Relaxed point defects in MgHg4S5 (I-4m2)

Each is one defect in a periodic cell, named by the atoms that it adds and removes. Nearby atoms may have rearranged, and its site needn't be the most stable one. Unless it was free, the lattice is the bulk crystal's, which may come from another functional.

P in place of one S atom (Hg36Mg9PS44, charge +1), relaxed in r2SCAN+rVV10:
90
Lattice="12.4305 0 0 0 12.4305 0 6.2153 6.2153 14.5235" pbc="T T T"
Mg 0.029 0.043 0.005
Mg 8.292 0.033 0.007
Mg 8.267 4.133 0.02
Mg 12.428 4.128 0.029
S 4.138 6.197 1.247
S 8.233 6.257 1.23
S 12.416 6.256 1.244
S 4.082 2.042 1.283
S 8.29 2.072 1.342
S 4.201 10.337 1.252
S 8.283 10.38 1.289
S 12.535 10.367 1.255
S 12.367 2.073 1.357
Hg 10.431 10.004 2.485
Hg 6.142 2.124 2.741
Hg 2.063 6.171 2.715
Hg 10.314 6.401 2.675
Hg 2.01 2.089 2.828
Hg 6.189 6.206 2.762
Hg 2.178 10.262 2.792
Hg 6.198 10.343 2.827
Hg 10.289 2.34 2.882
S 2.267 12.365 4.217
S 6.341 12.459 4.235
S 2.002 4.168 4.271
S 6.146 4.158 4.265
S 10.269 4.449 4.27
S 2.122 8.221 4.264
S 6.219 8.274 4.271
S 10.349 8.39 4.34
S 10.579 13.093 4.9
Hg 4.068 4.224 5.727
Hg 8.228 4.22 5.748
Hg 12.487 8.077 5.703
Hg 12.36 3.894 5.786
Hg 4.17 8.276 5.797
Hg 8.219 8.402 5.825
Hg 4.341 12.39 5.769
Hg 8.213 12.681 5.914
Hg 13.206 12.111 6.186
P 11.729 14.055 6.434
S 12.418 6.033 7.202
S 8.352 10.486 7.247
S 4.008 14.506 7.194
S 4.17 6.214 7.287
S 8.286 6.306 7.255
S 4.225 10.351 7.281
S 12.551 10.053 7.368
S 8.057 14.722 7.387
Hg 10.442 14.475 8.5
Hg 10.366 6.193 8.735
Hg 14.475 6.189 8.663
Hg 6.265 6.233 8.775
Hg 14.674 10.186 8.848
Hg 6.332 10.382 8.78
Hg 10.422 10.404 8.759
Hg 6.007 14.541 8.842
Hg 14.864 14.404 9.108
S 10.342 16.471 10.122
S 10.374 8.271 10.202
S 10.33 12.479 10.199
S 14.442 16.569 10.238
S 14.542 8.143 10.306
S 6.257 8.313 10.251
S 14.449 12.297 10.3
S 6.155 12.447 10.269
S 6.139 16.628 10.288
Hg 8.341 8.271 11.747
Hg 12.412 8.257 11.715
Hg 16.65 8.27 11.743
Hg 8.281 12.409 11.706
Hg 8.295 16.552 11.652
Hg 12.309 16.567 11.708
Hg 12.301 12.383 11.773
Hg 16.56 12.378 11.825
Hg 16.502 16.633 11.782
S 8.298 6.18 13.203
S 12.443 6.187 13.223
S 12.42 10.309 13.235
S 8.264 10.351 13.225
S 8.325 14.502 13.175
S 12.416 14.496 13.18
S 16.566 14.519 13.227
S 16.588 6.232 13.284
S 16.563 10.314 13.277
Mg 6.262 14.513 14.435
Mg 10.336 10.324 14.51
Mg 10.369 14.483 14.493
Mg 14.465 14.533 14.465
Mg 10.363 18.632 14.5

P in place of one S atom (Hg36Mg9PS44, charge +3), relaxed in r2SCAN+rVV10:
90
Lattice="12.4305 0 0 0 12.4305 0 6.2153 6.2153 14.5235" pbc="T T T"
Mg 0.009 4.172 0.006
Mg 4.183 8.249 0.009
Mg 4.195 4.157 0.071
S 4.102 2.017 1.243
S 12.532 10.367 1.242
S 8.281 1.987 1.274
S 12.42 2.08 1.251
S 8.254 6.158 1.254
S 12.499 6.239 1.333
S 4.129 10.329 1.295
S 8.352 10.304 1.285
S 4.312 6.235 1.383
Hg 6.239 10.792 2.473
Hg 10.345 6.018 2.631
Hg 6.17 1.86 2.684
Hg 10.372 2.047 2.734
Hg 2.045 2.174 2.736
Hg 10.491 10.47 2.689
Hg 2.182 6.237 2.762
Hg 6.378 6.357 2.939
Hg 2.052 10.319 2.869
S 6.036 3.995 4.11
S 10.605 8.264 4.12
S 2.053 12.474 4.206
S 10.391 4.109 4.27
S 2.057 4.179 4.278
S 2.385 8.283 4.329
S 10.344 12.435 4.292
S 6.264 12.359 4.382
P 6.49 7.453 5.137
Hg 8.167 3.904 5.342
Hg 12.743 8.337 5.697
Hg 9.154 9.175 5.719
Hg 4.079 12.45 5.678
Hg 12.474 12.453 5.725
Hg 4.141 3.98 5.775
Hg 12.48 4.117 5.804
Hg 8.386 12.667 5.891
Hg 4.42 8.449 6.036
S 7.526 6.448 6.49
S 3.923 6.147 7.192
S 12.225 6.27 7.17
S 12.357 10.36 7.214
S 3.934 10.467 7.332
S 4.097 14.434 7.29
S 12.468 14.487 7.251
S 8.258 14.717 7.3
S 8.136 10.516 7.354
Hg 14.248 6.187 8.679
Hg 10.316 10.53 8.747
Hg 10.407 14.534 8.672
Hg 6.145 14.448 8.752
Hg 14.477 14.487 8.848
Hg 5.647 6.218 8.95
Hg 5.827 10.329 8.936
Hg 14.227 10.277 8.903
Hg 10.717 6.265 9.193
S 6.243 16.563 10.199
S 14.511 16.598 10.224
S 14.506 8.197 10.262
S 6.257 8.257 10.262
S 10.354 8.436 10.25
S 6.26 12.425 10.263
S 14.519 12.398 10.262
S 10.38 12.53 10.251
S 10.345 16.539 10.267
Hg 12.474 16.532 11.747
Hg 16.616 16.534 11.714
Hg 8.357 8.336 11.838
Hg 12.453 8.272 11.795
Hg 16.606 8.281 11.787
Hg 8.341 12.425 11.763
Hg 12.459 12.425 11.753
Hg 16.597 12.412 11.752
Hg 8.255 16.556 11.776
S 8.267 6.217 13.19
S 12.411 6.177 13.235
S 16.588 6.173 13.206
S 12.418 10.355 13.227
S 8.32 14.496 13.249
S 12.448 14.49 13.232
S 16.595 14.49 13.226
S 8.325 10.4 13.291
S 16.573 10.352 13.25
Mg 6.219 6.231 14.494
Mg 14.478 10.272 14.504
Mg 6.235 14.489 14.511
Mg 14.52 14.454 14.489
Mg 10.316 18.599 14.48
Mg 14.521 18.591 14.462

P in place of one S atom (Hg36Mg9PS44, charge +2, atomic moments summing to 0.6 μB), loosely relaxed in r2SCAN+rVV10:
90
Lattice="12.4305 0 0 0 12.4305 0 6.2153 6.2153 14.5235" pbc="T T T"
Mg 8.294 0.022 0.004
Mg 8.276 4.132 0.024
S 12.401 6.256 1.25
S 4.127 2.041 1.279
S 8.299 2.063 1.346
S 12.39 2.076 1.32
S 4.127 6.197 1.262
S 8.269 6.248 1.258
S 4.196 10.34 1.276
S 8.269 10.38 1.298
S 12.523 10.385 1.283
Hg 10.404 10.053 2.505
Hg 2.051 2.335 2.706
Hg 6.198 6.22 2.735
Hg 2.038 6.339 2.707
Hg 10.327 6.437 2.737
Hg 6.176 2.144 2.773
Hg 10.333 2.457 2.781
Hg 6.199 10.342 2.845
Hg 2.18 10.352 2.797
S 2.234 12.532 4.182
S 6.356 12.466 4.245
S 6.165 4.175 4.272
S 2.087 4.286 4.269
S 10.327 4.428 4.304
S 2.09 8.326 4.309
S 6.214 8.266 4.273
S 10.396 8.432 4.371
S 10.565 13.146 4.935
Hg 12.5 3.79 5.699
Hg 8.236 4.203 5.72
Hg 4.337 12.396 5.735
Hg 4.134 4.212 5.797
Hg 12.505 8.023 5.81
Hg 4.181 8.256 5.797
Hg 8.247 8.306 5.773
Hg 13.2 11.73 5.889
Hg 8.118 12.59 6.054
P 11.698 14.015 6.409
S 12.436 5.943 7.192
S 4.152 10.369 7.246
S 4.028 14.495 7.199
S 4.178 6.231 7.306
S 8.29 6.265 7.256
S 8.281 10.394 7.255
S 12.398 10.104 7.424
S 8.131 14.702 7.375
Hg 10.462 14.26 8.551
Hg 10.372 6.11 8.712
Hg 14.473 6.197 8.669
Hg 6.276 6.242 8.787
Hg 14.605 10.208 8.824
Hg 6.218 10.375 8.775
Hg 6.047 14.573 8.825
Hg 10.194 10.339 8.915
Hg 14.858 14.458 9.105
S 10.38 16.39 10.076
S 10.388 8.182 10.208
S 6.142 12.458 10.236
S 14.529 8.172 10.276
S 6.256 8.32 10.251
S 14.437 12.327 10.259
S 10.312 12.425 10.293
S 6.157 16.63 10.285
S 14.458 16.595 10.256
Hg 8.346 16.538 11.606
Hg 12.431 8.268 11.733
Hg 16.632 8.28 11.724
Hg 12.302 16.587 11.7
Hg 8.338 8.25 11.751
Hg 8.19 12.439 11.759
Hg 12.371 12.411 11.807
Hg 16.543 12.389 11.797
Hg 16.526 16.641 11.795
S 8.312 6.15 13.187
S 12.442 6.186 13.226
S 8.274 10.341 13.214
S 12.43 10.317 13.239
S 8.313 14.529 13.199
S 12.423 14.52 13.202
S 16.564 14.518 13.213
S 16.587 6.249 13.279
S 16.554 10.328 13.251
Mg 6.254 6.238 14.504
Mg 10.344 10.334 14.504
Mg 18.639 10.36 14.517
Mg 6.241 14.528 14.451
Mg 10.368 14.482 14.504
Mg 14.48 14.522 14.478
Mg 10.362 18.62 14.499

P in place of one S atom (Hg72Mg18PS89, charge -1), relaxed in r2SCAN+rVV10:
180
Lattice="-12.4305 -12.4305 0 -2.0718 -10.3588 14.5235 -16.5741 8.287 0" pbc="T T T"
Mg -12.425 -12.422 0.019
Mg -16.563 -8.285 0.013
Mg -12.426 -8.29 0.017
Mg -8.287 -8.289 0.005
Mg -24.86 -4.142 0.006
Mg -20.72 -4.148 0.003
Mg -16.582 -4.143 0
Mg -20.721 -0.005 0.001
Mg -16.579 0 0.004
Mg -4.131 0.003 0.016
Mg -20.714 4.133 0.004
Mg -16.573 4.141 0.001
S -16.568 -10.356 1.3
S -12.432 -10.356 1.307
S -24.852 -6.224 1.277
S -20.72 -6.218 1.295
S -16.585 -6.207 1.288
S -12.432 -6.2 1.278
S -8.276 -6.204 1.274
S -24.868 -2.071 1.293
S -20.722 -2.075 1.292
S -16.583 -2.072 1.29
S -12.432 -2.065 1.282
S -8.286 -2.065 1.283
S -4.154 -2.082 1.282
S -20.72 2.063 1.293
S -16.577 2.071 1.292
S -12.427 2.068 1.283
S -8.289 2.07 1.288
S -16.576 6.208 1.284
Hg -18.646 -10.358 2.788
Hg -10.361 -10.357 2.836
Hg -14.504 -10.346 2.839
Hg -26.928 -6.225 2.776
Hg -22.794 -6.207 2.792
Hg -18.647 -6.223 2.794
Hg -14.504 -6.203 2.778
Hg -10.355 -6.191 2.768
Hg -6.222 -6.216 2.794
Hg -22.799 -2.072 2.793
Hg -18.651 -2.08 2.791
Hg -14.502 -2.066 2.778
Hg -10.358 -2.06 2.779
Hg -6.219 -2.067 2.79
Hg -2.076 -2.087 2.776
Hg -18.649 2.064 2.788
Hg -14.497 2.07 2.78
Hg -10.358 2.081 2.786
S -14.493 -12.467 4.259
S -10.37 -12.468 4.261
S -18.642 -12.431 4.282
S -26.929 -8.298 4.27
S -22.79 -8.283 4.281
S -18.639 -8.289 4.286
S -6.218 -8.285 4.283
S -14.479 -8.245 4.271
S -10.361 -8.241 4.256
S -2.074 -4.157 4.273
S -22.797 -4.144 4.286
S -18.645 -4.149 4.283
S -14.504 -4.129 4.271
S -10.356 -4.125 4.271
S -6.216 -4.142 4.281
S -18.646 -0.008 4.279
S -14.502 0.001 4.275
S -10.358 0.008 4.277
Hg -20.711 -12.432 5.768
Hg -16.543 -12.398 5.767
Hg -12.439 -12.316 5.84
Hg -12.405 -8.397 5.848
Hg -29.003 -8.302 5.763
Hg -24.864 -8.266 5.776
Hg -20.711 -8.286 5.767
Hg -16.535 -8.321 5.768
Hg -8.316 -8.322 5.774
Hg -16.57 -4.162 5.776
Hg -8.29 -4.157 5.777
Hg -24.897 -4.105 5.774
Hg -20.725 -4.143 5.769
Hg -12.43 -4.125 5.763
Hg -4.142 -4.127 5.777
Hg -20.723 0.002 5.77
Hg -16.573 -0.009 5.768
Hg -12.43 0.012 5.768
S -12.432 -14.531 7.227
S -12.431 -6.179 7.23
S -16.565 -14.492 7.261
S -20.736 -10.358 7.259
S -16.604 -10.359 7.292
P -12.431 -10.358 7.256
S -8.265 -10.355 7.298
S -24.869 -10.348 7.259
S -24.868 -6.203 7.262
S -20.717 -6.214 7.264
S -16.566 -6.224 7.262
S -8.296 -6.221 7.26
S -4.147 -6.21 7.26
S -20.703 -2.07 7.26
S -16.569 -2.079 7.259
S -8.284 -2.073 7.261
S -12.428 -2.049 7.262
S -16.577 2.054 7.261
Hg -18.632 -14.501 8.746
Hg -10.394 -14.471 8.749
Hg -14.391 -10.356 8.672
Hg -10.483 -10.363 8.693
Hg -22.802 -6.209 8.745
Hg -18.633 -6.217 8.745
Hg -6.232 -6.217 8.745
Hg -14.471 -14.468 8.755
Hg -26.939 -10.353 8.757
Hg -22.8 -10.358 8.754
Hg -18.663 -10.359 8.76
Hg -6.205 -10.357 8.759
Hg -14.472 -6.249 8.754
Hg -10.395 -6.246 8.752
Hg -2.076 -6.209 8.754
Hg -18.639 -2.072 8.754
Hg -14.5 -2.079 8.756
Hg -10.357 -2.079 8.755
S -18.646 -16.575 10.241
S -14.505 -16.57 10.24
S -26.935 -12.432 10.242
S -22.797 -12.431 10.243
S -18.661 -12.434 10.25
S -26.937 -8.283 10.238
S -22.798 -8.285 10.242
S -18.637 -4.145 10.244
S -14.502 -4.149 10.24
S -10.357 -4.148 10.24
S -18.641 0 10.243
S -14.54 -12.416 10.26
S -10.315 -12.423 10.263
S -18.659 -8.284 10.25
S -14.54 -8.298 10.261
S -10.316 -8.297 10.259
S -6.2 -8.283 10.251
S -22.772 -4.144 10.251
Hg -20.72 -16.579 11.731
Hg -16.571 -16.576 11.733
Hg -12.433 -16.573 11.736
Hg -29.002 -12.43 11.74
Hg -24.865 -12.434 11.737
Hg -20.727 -12.434 11.738
Hg -16.587 -12.434 11.746
Hg -12.428 -12.432 11.686
Hg -24.872 -8.288 11.732
Hg -20.727 -8.286 11.735
Hg -16.585 -8.284 11.746
Hg -12.425 -8.286 11.688
Hg -4.134 -8.285 11.743
Hg -20.704 -4.142 11.742
Hg -16.564 -4.143 11.737
Hg -12.429 -4.149 11.733
Hg -8.265 -12.431 11.752
Hg -8.269 -8.282 11.752
S -20.703 -18.634 13.249
S -16.565 -18.643 13.24
S -12.431 -18.646 13.237
S -29.004 -14.501 13.238
S -24.861 -14.505 13.234
S -20.724 -14.504 13.233
S -16.584 -14.511 13.243
S -12.426 -14.496 13.227
S -8.275 -14.515 13.24
S -24.862 -10.362 13.233
S -20.721 -10.359 13.235
S -16.583 -10.359 13.244
S -12.424 -10.359 13.216
S -8.267 -10.357 13.247
S -4.133 -10.358 13.241
S -20.715 -6.218 13.238
S -16.574 -6.208 13.244
S -12.421 -6.222 13.228
Mg -14.499 -14.494 14.509
Mg -10.355 -14.494 14.511
Mg -14.491 -10.357 14.503
Mg -10.36 -10.356 14.507
Mg -14.492 -6.221 14.513
Mg -10.355 -6.216 14.521

P in place of one S atom (Hg72Mg18PS89, atomic moments summing to 0.7 μB), relaxed in r2SCAN+rVV10:
180
Lattice="-12.4305 -12.4305 0 -2.0718 -10.3588 14.5235 -16.5741 8.287 0" pbc="T T T"
Mg -12.413 -12.417 0.01
Mg -16.549 -8.284 0.01
Mg -12.415 -8.285 0.01
Mg -24.851 -4.138 0
Mg -20.715 -4.147 0.006
Mg -24.852 0.001 0.002
Mg -20.72 -0.002 0.004
Mg -16.587 0.001 0.014
Mg -4.117 0.009 0.018
Mg -20.714 4.132 0.009
Mg -16.57 4.141 0.004
S -16.56 -10.352 1.3
S -12.425 -10.351 1.307
S -24.839 -6.226 1.265
S -20.723 -6.221 1.295
S -16.59 -6.209 1.288
S -12.427 -6.2 1.277
S -8.274 -6.201 1.268
S -24.869 -2.069 1.289
S -20.73 -2.075 1.297
S -16.591 -2.075 1.299
S -12.43 -2.072 1.288
S -8.285 -2.066 1.288
S -4.163 -2.076 1.282
S -20.732 2.065 1.304
S -16.58 2.075 1.303
S -12.422 2.067 1.287
S -8.284 2.07 1.287
S -16.579 6.218 1.285
Hg -26.916 -6.274 2.743
Hg -18.646 -10.362 2.783
Hg -10.359 -10.36 2.828
Hg -14.495 -10.349 2.829
Hg -22.794 -6.206 2.807
Hg -18.658 -6.238 2.806
Hg -14.511 -6.173 2.759
Hg -10.345 -6.167 2.754
Hg -6.233 -6.228 2.814
Hg -22.807 -2.074 2.799
Hg -18.666 -2.09 2.807
Hg -14.508 -2.075 2.777
Hg -10.358 -2.066 2.785
Hg -6.225 -2.058 2.806
Hg -2.092 -2.114 2.766
Hg -18.659 2.055 2.8
Hg -14.494 2.057 2.783
Hg -10.354 2.075 2.796
S -10.34 -12.478 4.241
S -10.347 -8.244 4.244
S -14.512 -12.464 4.251
S -18.623 -12.423 4.294
S -26.93 -8.3 4.286
S -22.793 -8.286 4.292
S -18.63 -8.3 4.299
S -6.243 -8.294 4.3
S -14.501 -8.242 4.257
S -18.65 -4.157 4.298
S -2.081 -4.153 4.291
S -22.813 -4.141 4.301
S -14.502 -4.134 4.29
S -10.357 -4.134 4.288
S -6.222 -4.14 4.287
S -18.656 -0.008 4.296
S -14.503 -0.007 4.286
S -10.353 -0.001 4.285
Hg -12.422 -12.338 5.741
Hg -20.698 -12.431 5.769
Hg -16.537 -12.36 5.799
Hg -12.418 -8.387 5.762
Hg -29.008 -8.271 5.771
Hg -20.708 -8.279 5.774
Hg -16.537 -8.34 5.786
Hg -8.336 -8.341 5.801
Hg -24.862 -8.244 5.791
Hg -16.577 -4.17 5.786
Hg -8.289 -4.162 5.789
Hg -24.903 -4.077 5.8
Hg -20.74 -4.147 5.777
Hg -12.431 -4.145 5.778
Hg -4.156 -4.114 5.788
Hg -20.745 0.007 5.775
Hg -16.58 0.006 5.775
Hg -12.427 0.009 5.772
S -12.428 -14.476 7.234
P -12.428 -10.367 7.199
S -12.433 -6.236 7.231
S -16.548 -14.473 7.261
S -20.753 -10.358 7.259
S -8.277 -10.354 7.327
S -24.889 -10.349 7.253
S -16.592 -10.347 7.323
S -24.892 -6.185 7.272
S -20.719 -6.214 7.274
S -16.544 -6.235 7.265
S -8.32 -6.234 7.263
S -4.16 -6.204 7.26
S -20.694 -2.068 7.263
S -16.56 -2.073 7.255
S -12.422 -2.073 7.259
S -8.279 -2.075 7.259
S -16.59 2.084 7.258
Hg -18.619 -14.501 8.738
Hg -14.341 -10.368 8.678
Hg -10.524 -10.362 8.697
Hg -22.814 -6.204 8.74
Hg -18.618 -6.221 8.733
Hg -6.252 -6.225 8.737
Hg -14.462 -14.452 8.766
Hg -10.407 -14.451 8.777
Hg -26.957 -10.35 8.759
Hg -22.826 -10.363 8.754
Hg -18.694 -10.359 8.76
Hg -6.18 -10.357 8.765
Hg -14.459 -6.271 8.772
Hg -10.409 -6.28 8.764
Hg -2.093 -6.204 8.751
Hg -18.625 -2.074 8.756
Hg -14.494 -2.09 8.753
Hg -10.346 -2.096 8.753
S -18.647 -16.578 10.227
S -14.502 -16.552 10.227
S -26.939 -12.434 10.229
S -22.808 -12.443 10.228
S -18.673 -12.436 10.242
S -26.956 -8.268 10.228
S -22.815 -8.282 10.23
S -18.672 -8.279 10.244
S -6.196 -8.28 10.249
S -14.487 -4.167 10.228
S -10.362 -4.175 10.223
S -22.761 -4.145 10.249
S -18.631 -4.148 10.237
S -18.638 0.01 10.235
S -14.546 -12.403 10.264
S -10.309 -12.402 10.268
S -14.549 -8.323 10.258
S -10.313 -8.321 10.266
Hg -20.724 -16.585 11.716
Hg -16.576 -16.577 11.72
Hg -12.449 -16.568 11.749
Hg -29.007 -12.437 11.74
Hg -24.874 -12.429 11.737
Hg -20.746 -12.434 11.739
Hg -12.43 -12.411 11.679
Hg -24.893 -8.278 11.724
Hg -20.753 -8.282 11.729
Hg -12.439 -8.308 11.675
Hg -4.132 -8.285 11.744
Hg -16.558 -4.156 11.728
Hg -12.422 -4.154 11.743
Hg -20.693 -4.148 11.748
Hg -16.618 -12.437 11.756
Hg -8.241 -12.417 11.762
Hg -16.621 -8.299 11.762
Hg -8.253 -8.277 11.768
S -20.696 -18.635 13.247
S -16.553 -18.638 13.236
S -12.421 -18.642 13.23
S -28.994 -14.508 13.229
S -24.855 -14.508 13.225
S -20.725 -14.514 13.224
S -16.578 -14.514 13.238
S -12.422 -14.478 13.213
S -8.276 -14.503 13.232
S -24.86 -10.352 13.223
S -20.724 -10.356 13.231
S -12.419 -10.36 13.22
S -4.123 -10.356 13.24
S -20.715 -6.219 13.242
S -16.566 -6.215 13.241
S -12.41 -6.244 13.209
S -16.582 -10.366 13.257
S -8.262 -10.352 13.257
Mg -18.655 -14.499 14.52
Mg -14.49 -14.491 14.504
Mg -10.353 -14.486 14.507
Mg -14.487 -10.362 14.515
Mg -10.353 -10.357 14.516
Mg -14.476 -6.23 14.506
Mg -10.35 -6.217 14.52
